Relaxed structures: Fm-3m Au(111) on R-3m NiBr2(0001)

13 cells of Au(111) on 9 of NiBr2(0001), with [4-1-3] along [11-20]; the film is strained by +4.2% and +4.2% in the plane and −5.5% along its normal. The learned potential PET-MAD placed the film on the substrate, for up to three pairs of terminations. DFT then relaxed up to 6 Å on each side of the interface, with the rest of the substrate held and the rest of the film rigid, and the same atoms of each slab alone.

The interface (Au65Br54Ni27), relaxed in r2SCAN+rVV10:
146
Lattice="10.9286 0 0 -5.4643 9.4645 0 0 0 40.32" pbc="T T F"
Br 0 0 6.563
Br 3.643 0 6.563
Br 7.286 0 6.563
Br -1.821 3.155 6.563
Br 1.821 3.155 6.563
Br 5.464 3.155 6.563
Br -3.643 6.31 6.563
Br 0 6.31 6.563
Br 3.643 6.31 6.563
Ni 1.821 1.052 7.982
Ni 5.464 1.052 7.982
Ni 9.107 1.052 7.982
Ni 0 4.206 7.982
Ni 3.643 4.206 7.982
Ni 7.286 4.206 7.982
Ni -1.821 7.361 7.982
Ni 1.821 7.361 7.982
Ni 5.464 7.361 7.982
Br 0 2.103 9.4
Br 3.643 2.103 9.4
Br 7.286 2.103 9.4
Br -1.821 5.258 9.4
Br 1.821 5.258 9.4
Br 5.464 5.258 9.4
Br -3.643 8.413 9.4
Br 0 8.413 9.4
Br 3.643 8.413 9.4
Br 1.821 1.052 12.634
Br 5.464 1.052 12.634
Br 9.107 1.052 12.634
Br 0 4.206 12.634
Br 3.643 4.206 12.634
Br 7.286 4.206 12.634
Br -1.821 7.361 12.634
Br 1.821 7.361 12.634
Br 5.464 7.361 12.634
Ni 0 2.103 14.053
Ni 3.643 2.103 14.053
Ni 7.286 2.103 14.053
Ni -1.821 5.258 14.053
Ni 1.821 5.258 14.053
Ni 5.464 5.258 14.053
Ni -3.643 8.413 14.053
Ni 0 8.413 14.053
Ni 3.643 8.413 14.053
Br 0 0 15.472
Br 3.643 0 15.472
Br 7.286 0 15.472
Br -1.821 3.155 15.472
Br 1.821 3.155 15.472
Br 5.464 3.155 15.472
Br -3.643 6.31 15.472
Br 0 6.31 15.472
Br 3.643 6.31 15.472
Br -0.001 2.106 18.736
Br 3.645 2.103 18.736
Br 7.288 2.1 18.736
Br -1.824 5.258 18.735
Br 1.817 5.257 18.737
Br 5.466 5.258 18.738
Br -3.642 8.417 18.735
Br -0.003 8.412 18.735
Br 3.644 8.414 18.737
Ni 0.003 0.002 20.145
Ni 3.643 0 20.146
Ni -1.822 3.155 20.145
Ni 1.823 3.155 20.145
Ni 5.466 3.153 20.145
Ni -3.642 6.312 20.145
Ni -0.003 6.31 20.145
Ni 3.642 6.309 20.144
Ni 1.82 9.461 20.145
Br 5.467 1.049 21.583
Br 1.82 1.061 21.587
Br 9.114 1.052 21.586
Br -0.007 4.206 21.587
Br 3.64 4.208 21.582
Br 7.286 4.197 21.585
Br -1.824 7.359 21.584
Br 1.823 7.362 21.583
Br 5.469 7.364 21.581
Au 6.57 0.445 24.717
Au 9.517 1.171 24.69
Au 1.535 1.9 24.703
Au 4.473 2.635 24.722
Au 7.406 3.365 24.7
Au -0.575 4.091 24.693
Au 2.375 4.812 24.717
Au 5.308 5.543 24.723
Au -2.677 6.28 24.717
Au 0.27 6.998 24.723
Au 3.208 7.719 24.717
Au -4.782 8.445 24.714
Au -1.834 9.186 24.73
Au 1.949 0.197 26.946
Au 7.849 1.665 26.936
Au -0.147 2.382 26.93
Au 2.793 3.104 26.947
Au 5.748 3.84 26.95
Au -2.236 4.565 26.938
Au 0.697 5.288 26.944
Au 4.475 8.945 26.942
Au 4.901 0.931 26.952
Au 3.638 6.025 26.953
Au 6.586 6.752 26.952
Au -1.4 7.478 26.952
Au 1.538 8.216 26.95
Au 0.305 0.698 29.161
Au 3.247 1.426 29.161
Au 6.19 2.154 29.161
Au 9.132 2.882 29.161
Au 1.146 3.61 29.161
Au 4.088 4.338 29.161
Au 7.03 5.066 29.161
Au -0.956 5.794 29.161
Au 1.986 6.522 29.161
Au 4.929 7.25 29.161
Au -3.058 7.979 29.161
Au -0.115 8.707 29.161
Au 2.827 9.435 29.161
Au 6.613 0.454 31.402
Au 9.556 1.182 31.402
Au 1.569 1.91 31.402
Au 4.512 2.638 31.402
Au 7.454 3.366 31.402
Au -0.532 4.094 31.402
Au 2.41 4.822 31.402
Au 5.352 5.551 31.402
Au -2.634 6.279 31.402
Au 0.308 7.007 31.402
Au 3.251 7.735 31.402
Au -4.736 8.463 31.402
Au -1.793 9.191 31.402
Au 1.99 0.212 33.681
Au 4.933 0.94 33.681
Au 7.875 1.668 33.681
Au -0.111 2.396 33.681
Au 2.831 3.124 33.681
Au 5.773 3.852 33.681
Au -2.213 4.58 33.681
Au 0.729 5.308 33.681
Au 3.672 6.036 33.681
Au 6.614 6.764 33.681
Au -1.372 7.492 33.681
Au 1.57 8.22 33.681
Au 4.512 8.949 33.681

The strained slab of Fm-3m Au(111) alone (Au65), relaxed in r2SCAN+rVV10:
65
Lattice="10.9286 0 0 -5.4643 9.4645 0 0 0 22.4" pbc="T T F"
Au 6.546 0.447 6.757
Au 9.488 1.175 6.757
Au 1.502 1.903 6.757
Au 4.445 2.631 6.757
Au 7.387 3.359 6.757
Au -0.6 4.087 6.757
Au 2.343 4.815 6.757
Au 5.285 5.543 6.757
Au -2.701 6.271 6.757
Au 0.241 6.999 6.757
Au 3.183 7.727 6.757
Au -4.803 8.455 6.757
Au -1.861 9.183 6.757
Au 1.928 0.197 8.985
Au 4.87 0.925 8.985
Au 7.813 1.653 8.985
Au -0.174 2.381 8.985
Au 2.769 3.109 8.985
Au 5.711 3.837 8.985
Au -2.275 4.565 8.985
Au 0.667 5.293 8.985
Au 3.609 6.021 8.985
Au 6.552 6.749 8.985
Au -1.435 7.477 8.985
Au 1.508 8.205 8.985
Au 4.45 8.933 8.985
Au 0.271 0.693 11.197
Au 3.213 1.421 11.197
Au 6.156 2.149 11.197
Au 9.098 2.877 11.197
Au 1.112 3.605 11.197
Au 4.054 4.333 11.197
Au 6.996 5.061 11.197
Au -0.99 5.789 11.197
Au 1.952 6.517 11.197
Au 4.895 7.245 11.197
Au -3.092 7.973 11.197
Au -0.149 8.701 11.197
Au 2.793 9.429 11.197
Au 6.579 0.449 13.438
Au 9.521 1.177 13.438
Au 1.535 1.905 13.438
Au 4.477 2.633 13.438
Au 7.42 3.361 13.438
Au -0.567 4.089 13.438
Au 2.376 4.817 13.438
Au 5.318 5.545 13.438
Au -2.668 6.273 13.438
Au 0.274 7.001 13.438
Au 3.216 7.729 13.438
Au -4.77 8.457 13.438
Au -1.828 9.185 13.438
Au 1.956 0.207 15.717
Au 4.899 0.935 15.717
Au 7.841 1.663 15.717
Au -0.145 2.391 15.717
Au 2.797 3.119 15.717
Au 5.739 3.847 15.717
Au -2.247 4.575 15.717
Au 0.695 5.303 15.717
Au 3.637 6.031 15.717
Au 6.58 6.759 15.717
Au -1.407 7.487 15.717
Au 1.536 8.215 15.717
Au 4.478 8.943 15.717
